Relaxed structures from a DFT study of interstitial H at the C core of the Lomer edge dislocation in SiC (F-43m)

They can include metastable forms and reference structures, such as a clean host or a free molecule. Learned potentials proposed many of the starting structures, and made any amorphous part.

The defect in the perfect supercell (C288HSi288), relaxed in r2SCAN:
577
Lattice="16.0065 -15.0911 0 16.0065 15.0911 0 0 0 12.3218" pbc="T T T"
Si 23.12 -5.022 -0.001
C 7.114 -3.144 -0.001
C 12.45 -3.141 -0.001
C 23.121 -3.139 -0.001
C 28.458 -3.137 -0.001
Si 8.894 -2.52 0
Si 14.229 -2.513 -0.001
Si 19.563 -2.511 -0.001
Si 24.9 -2.509 -0.001
C 8.893 -0.629 0.001
C 14.228 -0.626 0
C 19.564 -0.626 -0.001
C 24.899 -0.624 -0.001
Si 5.323 -0.025 -0.001
Si 10.675 -0.003 0.002
Si 16.008 0.003 0
Si 21.343 0.004 -0.001
Si 26.678 0.005 -0.001
C 5.307 1.871 0.001
C 10.673 1.889 0.004
C 16.007 1.89 0
C 21.343 1.889 -0.001
C 26.678 1.89 -0.001
Si 7.071 2.385 0.035
Si 12.457 2.518 0.002
Si 17.787 2.518 0
Si 23.121 2.518 -0.001
C 12.453 4.406 0.002
C 17.786 4.404 0
C 23.121 4.404 -0.001
Si 14.236 5.035 0.001
Si 19.566 5.033 -0.001
Si 8.992 5.116 0.031
C 14.231 6.921 0
C 19.565 6.919 -0.001
C 8.902 6.955 0.001
Si 16.011 7.549 0
Si 21.344 7.546 -0.001
Si 10.693 7.57 0
C 10.676 9.446 0
C 16.008 9.435 -0.001
C 21.343 9.434 -0.001
Si 12.457 10.071 0
Si 17.786 10.062 -0.001
C 17.783 11.948 -0.001
Si 14.23 12.581 -0.001
Si 15.116 -12.572 1.538
C 15.118 -10.686 1.538
C 20.472 -10.694 1.523
Si 11.56 -10.058 1.538
Si 16.894 -10.056 1.537
C 11.561 -8.171 1.538
C 16.897 -8.171 1.537
C 22.245 -8.189 1.522
Si 8.004 -7.544 1.539
Si 13.338 -7.542 1.538
Si 18.672 -7.54 1.536
Si 24.016 -7.528 1.548
C 8.004 -5.657 1.539
C 13.339 -5.656 1.538
C 18.675 -5.656 1.537
C 24.011 -5.651 1.54
Si 9.783 -5.03 1.539
Si 15.117 -5.027 1.538
Si 20.452 -5.025 1.538
Si 25.792 -5.021 1.542
C 4.446 -3.144 1.539
C 9.783 -3.142 1.54
C 15.117 -3.14 1.539
C 20.453 -3.141 1.539
C 25.789 -3.138 1.54
Si 6.224 -2.521 1.54
Si 11.562 -2.515 1.54
Si 16.896 -2.511 1.539
Si 22.231 -2.51 1.54
Si 27.568 -2.509 1.54
C 0.888 -0.626 1.539
C 6.223 -0.631 1.54
C 11.561 -0.626 1.542
C 16.896 -0.626 1.54
C 22.232 -0.625 1.54
C 27.567 -0.624 1.539
Si 2.663 -0.001 1.541
Si 8.005 -0.02 1.547
Si 13.341 0.002 1.541
Si 18.675 0.003 1.54
Si 24.01 0.004 1.54
Si 29.345 0.004 1.539
C 2.664 1.888 1.539
C 13.34 1.89 1.542
C 18.675 1.889 1.54
C 24.01 1.89 1.539
C 29.346 1.89 1.539
Si 4.434 2.509 1.549
Si 9.788 2.516 1.541
Si 15.12 2.518 1.541
Si 20.454 2.518 1.54
Si 25.788 2.519 1.539
C 15.119 4.405 1.541
C 20.454 4.404 1.54
C 25.789 4.405 1.539
Si 11.581 5.04 1.546
Si 16.899 5.034 1.54
Si 22.232 5.033 1.539
C 11.565 6.924 1.541
C 16.898 6.92 1.54
C 22.232 6.919 1.539
Si 18.677 7.548 1.54
Si 13.347 7.553 1.541
C 13.341 9.438 1.54
C 18.675 9.434 1.539
Si 15.12 10.065 1.54
Si 20.453 10.06 1.539
C 15.118 11.951 1.539
Si 16.895 12.578 1.539
C 8.003 1.881 1.553
C 9.79 4.41 1.551
Si 6.227 5.029 1.569
Si 16.005 -15.089 3.08
C 16.006 -13.201 3.079
Si 17.781 -12.575 3.08
C 12.45 -10.686 3.078
C 17.792 -10.688 3.073
Si 14.228 -10.057 3.078
Si 19.567 -10.057 3.076
C 8.893 -8.172 3.079
C 14.229 -8.171 3.078
C 19.568 -8.174 3.073
Si 10.672 -7.543 3.079
Si 16.006 -7.541 3.077
Si 21.344 -7.546 3.076
C 10.672 -5.657 3.079
C 16.007 -5.656 3.078
C 21.346 -5.662 3.073
Si 7.115 -5.031 3.08
Si 12.45 -5.028 3.079
Si 17.784 -5.026 3.078
Si 23.122 -5.023 3.081
C 7.115 -3.143 3.08
C 12.45 -3.141 3.08
C 17.785 -3.141 3.079
C 23.121 -3.14 3.08
C 28.457 -3.14 3.08
Si 3.557 -2.516 3.08
Si 8.894 -2.519 3.081
Si 14.229 -2.512 3.08
Si 19.564 -2.511 3.079
Si 24.9 -2.509 3.08
C 3.556 -0.627 3.079
C 8.894 -0.629 3.084
C 14.228 -0.625 3.081
C 19.564 -0.626 3.08
C 24.899 -0.625 3.08
C 30.235 -0.625 3.079
Si 5.333 -0.005 3.082
Si 10.674 0.001 3.082
Si 16.008 0.003 3.08
Si 21.342 0.004 3.08
Si 26.678 0.004 3.08
C 5.335 1.886 3.081
C 10.669 1.892 3.081
C 16.007 1.89 3.081
C 21.342 1.889 3.08
C 26.678 1.89 3.079
Si 7.111 2.508 3.095
Si 12.453 2.518 3.082
Si 17.787 2.518 3.081
Si 23.121 2.518 3.08
Si 28.456 2.519 3.079
C 7.125 4.397 3.074
C 12.454 4.405 3.084
C 17.786 4.404 3.081
C 23.121 4.404 3.079
Si 8.902 5.04 3.093
Si 14.235 5.035 3.083
Si 19.565 5.033 3.08
Si 24.9 5.033 3.079
C 8.896 6.923 3.081
C 14.231 6.921 3.081
C 19.565 6.919 3.08
Si 16.011 7.549 3.081
Si 21.343 7.547 3.08
Si 10.678 7.554 3.083
C 10.673 9.437 3.08
C 16.008 9.435 3.08
C 21.343 9.434 3.079
Si 12.453 10.067 3.08
Si 17.787 10.063 3.08
C 17.785 11.95 3.079
Si 14.229 12.58 3.08
Si 15.116 -12.572 4.619
C 15.12 -10.686 4.616
C 20.456 -10.688 4.614
Si 11.56 -10.057 4.619
Si 16.897 -10.057 4.616
C 11.561 -8.171 4.619
C 16.898 -8.171 4.616
C 22.235 -8.173 4.614
Si 8.004 -7.544 4.62
Si 13.338 -7.542 4.618
Si 18.674 -7.542 4.616
Si 24.012 -7.537 4.622
C 8.004 -5.657 4.62
C 13.339 -5.656 4.619
C 18.676 -5.657 4.616
C 24.011 -5.655 4.62
Si 9.783 -5.029 4.62
Si 15.117 -5.027 4.618
Si 20.453 -5.028 4.616
Si 25.79 -5.024 4.621
C 4.447 -3.142 4.62
C 9.783 -3.142 4.621
C 15.117 -3.14 4.62
C 20.454 -3.143 4.617
C 25.789 -3.14 4.62
Si 6.225 -2.516 4.62
Si 11.561 -2.513 4.621
Si 16.896 -2.511 4.619
Si 22.231 -2.51 4.62
Si 27.568 -2.51 4.62
C 0.889 -0.626 4.619
C 6.225 -0.628 4.621
C 11.56 -0.624 4.622
C 16.896 -0.626 4.62
C 22.232 -0.625 4.62
C 27.567 -0.625 4.62
Si 2.666 0.001 4.62
Si 8.003 -0.002 4.624
Si 13.34 0.003 4.621
Si 18.675 0.003 4.62
Si 24.01 0.004 4.62
Si 29.345 0.004 4.62
C 2.667 1.889 4.619
C 8.004 1.887 4.625
C 13.338 1.89 4.622
C 18.675 1.889 4.62
C 24.01 1.89 4.62
C 29.345 1.89 4.619
Si 4.443 2.515 4.622
Si 9.783 2.518 4.624
Si 15.119 2.519 4.622
Si 20.454 2.518 4.62
Si 25.788 2.519 4.619
C 9.784 4.405 4.625
C 15.119 4.405 4.622
C 20.454 4.404 4.62
C 25.789 4.405 4.619
Si 6.223 5.035 4.621
Si 11.565 5.037 4.625
Si 16.899 5.034 4.621
Si 22.232 5.033 4.62
C 11.563 6.921 4.622
C 16.897 6.92 4.621
C 22.232 6.919 4.62
Si 18.676 7.548 4.62
Si 13.343 7.551 4.621
C 13.34 9.436 4.62
C 18.675 9.434 4.62
Si 15.119 10.065 4.62
Si 20.454 10.062 4.62
C 15.118 11.95 4.62
Si 16.896 12.578 4.62
Si 16.005 -15.088 6.159
C 16.006 -13.202 6.159
Si 17.782 -12.573 6.158
C 12.45 -10.686 6.158
C 17.786 -10.687 6.156
Si 14.228 -10.057 6.157
Si 19.561 -10.057 6.154
C 8.894 -8.172 6.16
C 14.229 -8.171 6.158
C 19.565 -8.171 6.155
Si 10.672 -7.543 6.159
Si 16.006 -7.542 6.157
Si 21.341 -7.54 6.155
C 10.672 -5.656 6.16
C 16.007 -5.656 6.158
C 21.343 -5.656 6.157
Si 7.115 -5.03 6.16
Si 12.45 -5.028 6.16
Si 17.785 -5.026 6.157
Si 23.121 -5.024 6.159
C 7.115 -3.142 6.16
C 12.45 -3.14 6.16
C 17.785 -3.141 6.159
C 23.121 -3.14 6.16
C 28.457 -3.14 6.16
Si 3.557 -2.514 6.16
Si 8.893 -2.515 6.161
Si 14.229 -2.512 6.16
Si 19.564 -2.511 6.158
Si 24.9 -2.51 6.16
C 3.557 -0.627 6.16
C 8.893 -0.626 6.163
C 14.228 -0.625 6.161
C 19.564 -0.626 6.159
C 24.899 -0.625 6.16
C 30.235 -0.625 6.16
Si 5.334 0 6.16
Si 10.672 0.002 6.162
Si 16.007 0.003 6.161
Si 21.342 0.004 6.16
Si 26.678 0.004 6.16
C 5.335 1.888 6.16
C 10.67 1.891 6.164
C 16.006 1.889 6.161
C 21.343 1.89 6.16
C 26.678 1.89 6.16
Si 7.112 2.516 6.163
Si 12.451 2.519 6.163
Si 17.786 2.518 6.161
Si 23.121 2.518 6.16
Si 28.456 2.519 6.159
C 7.116 4.403 6.156
C 12.45 4.405 6.163
C 17.786 4.404 6.161
C 23.122 4.404 6.16
Si 8.895 5.037 6.163
Si 14.231 5.034 6.162
Si 19.565 5.033 6.16
Si 24.9 5.033 6.16
C 8.894 6.921 6.161
C 14.229 6.92 6.161
C 19.565 6.919 6.16
Si 16.009 7.549 6.161
Si 21.344 7.547 6.16
Si 10.674 7.552 6.161
C 10.672 9.436 6.161
C 16.008 9.435 6.16
C 21.343 9.434 6.16
Si 12.452 10.066 6.161
Si 17.787 10.063 6.16
C 17.785 11.95 6.16
Si 14.229 12.579 6.16
Si 15.115 -12.573 7.698
C 15.116 -10.686 7.697
C 20.452 -10.687 7.695
Si 11.561 -10.058 7.699
Si 16.891 -10.056 7.695
C 11.561 -8.171 7.699
C 16.896 -8.171 7.697
C 22.232 -8.17 7.696
Si 8.004 -7.544 7.7
Si 13.339 -7.542 7.698
Si 18.671 -7.539 7.694
Si 24.01 -7.536 7.697
C 8.004 -5.657 7.7
C 13.34 -5.656 7.699
C 18.674 -5.655 7.697
C 24.01 -5.654 7.7
Si 9.783 -5.029 7.7
Si 15.117 -5.027 7.699
Si 20.451 -5.022 7.695
Si 25.79 -5.023 7.7
C 4.447 -3.142 7.7
C 9.783 -3.141 7.701
C 15.118 -3.141 7.7
C 20.453 -3.139 7.698
C 25.789 -3.139 7.7
Si 6.224 -2.516 7.7
Si 11.561 -2.513 7.701
Si 16.896 -2.512 7.699
Si 22.231 -2.509 7.699
Si 27.568 -2.51 7.7
C 0.889 -0.626 7.699
C 6.224 -0.627 7.701
C 11.56 -0.624 7.702
C 16.896 -0.626 7.7
C 22.232 -0.625 7.7
C 27.567 -0.625 7.7
Si 2.666 0.001 7.699
Si 8.002 0 7.701
Si 13.34 0.003 7.702
Si 18.675 0.003 7.7
Si 24.01 0.005 7.7
Si 29.345 0.004 7.7
C 2.666 1.889 7.699
C 8.002 1.89 7.706
C 13.338 1.89 7.703
C 18.675 1.889 7.701
C 24.01 1.89 7.7
C 29.345 1.89 7.699
Si 4.441 2.517 7.696
Si 9.781 2.52 7.704
Si 15.119 2.518 7.702
Si 20.454 2.518 7.7
Si 25.789 2.519 7.7
C 9.781 4.406 7.706
C 15.118 4.405 7.702
C 20.454 4.404 7.7
C 25.789 4.405 7.699
Si 6.221 5.037 7.689
Si 11.563 5.036 7.702
Si 16.898 5.034 7.701
Si 22.233 5.033 7.7
C 11.562 6.921 7.702
C 16.897 6.92 7.701
C 22.232 6.919 7.7
Si 18.676 7.548 7.7
Si 13.342 7.551 7.701
C 13.34 9.436 7.701
C 18.675 9.434 7.7
Si 15.119 10.065 7.7
Si 20.454 10.062 7.7
C 15.118 11.95 7.7
Si 16.896 12.578 7.7
Si 16.005 -15.089 9.239
C 16.005 -13.202 9.239
Si 17.78 -12.574 9.236
C 12.45 -10.686 9.239
C 17.781 -10.687 9.236
Si 14.227 -10.057 9.238
Si 19.55 -10.054 9.227
C 8.894 -8.172 9.24
C 14.229 -8.171 9.239
C 19.562 -8.169 9.235
Si 10.672 -7.543 9.239
Si 16.005 -7.542 9.238
Si 21.335 -7.529 9.226
C 10.672 -5.657 9.24
C 16.007 -5.656 9.239
C 21.341 -5.65 9.236
Si 7.115 -5.031 9.24
Si 12.45 -5.028 9.24
Si 17.784 -5.026 9.238
Si 23.12 -5.021 9.238
C 7.115 -3.143 9.24
C 12.45 -3.141 9.241
C 17.786 -3.141 9.24
C 23.121 -3.138 9.24
C 28.457 -3.14 9.241
Si 3.556 -2.515 9.24
Si 8.893 -2.517 9.24
Si 14.229 -2.513 9.24
Si 19.564 -2.511 9.24
Si 24.9 -2.509 9.24
C 3.556 -0.627 9.24
C 8.893 -0.627 9.241
C 14.228 -0.626 9.241
C 19.564 -0.626 9.241
C 24.899 -0.624 9.24
C 30.234 -0.625 9.24
Si 5.332 -0.003 9.238
Si 10.673 0.001 9.243
Si 16.008 0.003 9.241
Si 21.343 0.004 9.241
Si 26.678 0.005 9.24
C 5.331 1.887 9.24
C 10.668 1.892 9.245
C 16.007 1.889 9.242
C 21.343 1.889 9.241
C 26.678 1.89 9.24
Si 7.103 2.513 9.236
Si 12.453 2.518 9.243
Si 17.787 2.518 9.241
Si 23.121 2.519 9.241
Si 28.456 2.519 9.239
C 7.11 4.408 9.24
C 12.45 4.405 9.242
C 17.786 4.404 9.241
C 23.122 4.404 9.24
Si 8.894 5.045 9.237
Si 14.233 5.035 9.242
Si 19.566 5.033 9.241
Si 24.9 5.033 9.24
C 8.893 6.925 9.241
C 14.23 6.92 9.241
C 19.565 6.919 9.241
Si 16.01 7.549 9.241
Si 21.343 7.547 9.24
Si 10.676 7.555 9.24
C 10.672 9.438 9.241
C 16.008 9.435 9.241
C 21.343 9.434 9.24
Si 12.452 10.067 9.24
Si 17.787 10.063 9.24
C 17.785 11.95 9.24
Si 14.229 12.58 9.24
Si 6.17 5.076 10.725
Si 15.115 -12.572 10.779
C 15.118 -10.686 10.779
C 20.439 -10.686 10.773
Si 11.56 -10.058 10.78
Si 16.893 -10.056 10.778
C 11.561 -8.171 10.78
C 16.896 -8.171 10.778
C 22.227 -8.154 10.772
Si 8.004 -7.544 10.78
Si 13.339 -7.542 10.779
Si 18.671 -7.539 10.776
Si 24.011 -7.527 10.771
C 8.004 -5.657 10.78
C 13.339 -5.656 10.78
C 18.675 -5.655 10.779
C 24.01 -5.65 10.78
Si 9.783 -5.03 10.78
Si 15.117 -5.027 10.779
Si 20.451 -5.024 10.779
Si 25.791 -5.02 10.779
C 4.446 -3.143 10.78
C 9.783 -3.142 10.781
C 15.118 -3.141 10.78
C 20.453 -3.14 10.78
C 25.789 -3.138 10.781
Si 6.224 -2.521 10.78
Si 11.562 -2.514 10.781
Si 16.896 -2.512 10.78
Si 22.231 -2.509 10.78
Si 27.568 -2.509 10.78
C 0.888 -0.626 10.78
C 6.223 -0.63 10.78
C 11.56 -0.626 10.782
C 16.896 -0.626 10.781
C 22.232 -0.625 10.781
C 27.567 -0.624 10.78
Si 2.663 -0.001 10.778
Si 8.004 -0.015 10.78
Si 13.341 0.002 10.782
Si 18.675 0.003 10.781
Si 24.01 0.005 10.781
Si 29.345 0.004 10.78
C 2.664 1.889 10.779
C 7.994 1.887 10.794
C 13.339 1.89 10.783
C 18.675 1.889 10.781
C 24.01 1.89 10.781
C 29.345 1.89 10.78
Si 4.434 2.515 10.77
Si 9.793 2.511 10.789
Si 15.12 2.518 10.782
Si 20.454 2.518 10.781
Si 25.788 2.519 10.78
C 9.781 4.414 10.793
C 15.119 4.405 10.782
C 20.454 4.404 10.781
C 25.789 4.405 10.78
Si 11.576 5.039 10.781
Si 16.899 5.034 10.781
Si 22.232 5.033 10.78
C 11.564 6.924 10.781
C 16.897 6.92 10.781
C 22.232 6.919 10.78
Si 18.676 7.547 10.781
Si 13.346 7.553 10.78
C 13.341 9.437 10.781
C 18.675 9.434 10.78
Si 15.12 10.065 10.781
Si 20.454 10.06 10.78
C 15.118 11.951 10.78
Si 16.895 12.578 10.78
H 7.795 3.879 11.56
Si 16.005 -15.088 12.32
C 16.006 -13.201 12.32
Si 17.781 -12.573 12.32
C 12.45 -10.686 12.32
C 17.786 -10.687 12.319
Si 14.227 -10.057 12.319
Si 19.556 -10.054 12.315
C 8.893 -8.172 12.32
C 14.229 -8.171 12.319
C 19.564 -8.171 12.318
Si 10.672 -7.544 12.32
Si 16.005 -7.541 12.319
Si 21.337 -7.536 12.315
C 10.672 -5.657 12.32
C 16.007 -5.656 12.319
C 21.343 -5.656 12.32
Si 7.115 -5.032 12.32
Si 12.45 -5.028 12.32
Si 17.784 -5.026 12.319
C 17.785 -3.141 12.32
Si 3.554 -2.521 12.32
C 3.55 -0.633 12.32
C 30.235 -0.624 12.321
Si 28.456 2.519 12.32
C 7.124 4.41 12.266
Si 24.9 5.033 12.321
